Relaxed surfaces of HgBiClO2 (C2/c)

Miller indices refer to the conventional cell with roughly a = 5.9 Å, b = 11.4 Å, c = 5.5 Å, beta = 90.2°. A slab's termination, or an adsorbate's site, needn't be the most stable one. Unless it was free, the lattice is the bulk crystal's, which may come from another functional.

A (110) slab (6 Bi, 6 Cl, 6 Hg and 12 O atoms), relaxed in r2SCAN+rVV10 with the first 12 atoms held:
30
Lattice="5.5592 0 0 -0.1966 6.5209 0 0 0 29.7061" pbc="T T F"
Hg 0.8 4.74 11.868
Hg 3.58 3.444 12.534
Cl 0.8 1.962 13.296
O 1.584 5.276 13.657
O 4.364 4.587 14.011
Bi 3.383 6.494 14.319
Bi 0.604 4.417 15.387
O 5.182 6.324 15.695
O 2.403 5.635 16.049
Cl 3.383 2.428 16.41
Hg 0.604 0.947 17.172
Hg 3.187 6.172 17.838
Cl 2.11 5.454 6.708
Hg 3.621 0.55 7.669
O 2.123 2.336 8.338
O 4.869 1.943 8.457
Bi 3.693 3.664 8.983
Bi 0.989 1.752 9.978
O 0.149 3.716 10.242
O 2.889 2.785 10.776
Cl 3.455 6.171 10.971
Cl 0.532 4.74 18.735
O 1.294 1.605 18.93
O 4.034 0.675 19.465
Bi 3.194 2.638 19.728
Bi 0.491 0.726 20.724
O 4.873 2.447 21.249
O 2.06 2.054 21.368
Hg 0.562 3.84 22.037
Cl 1.877 5.457 22.999
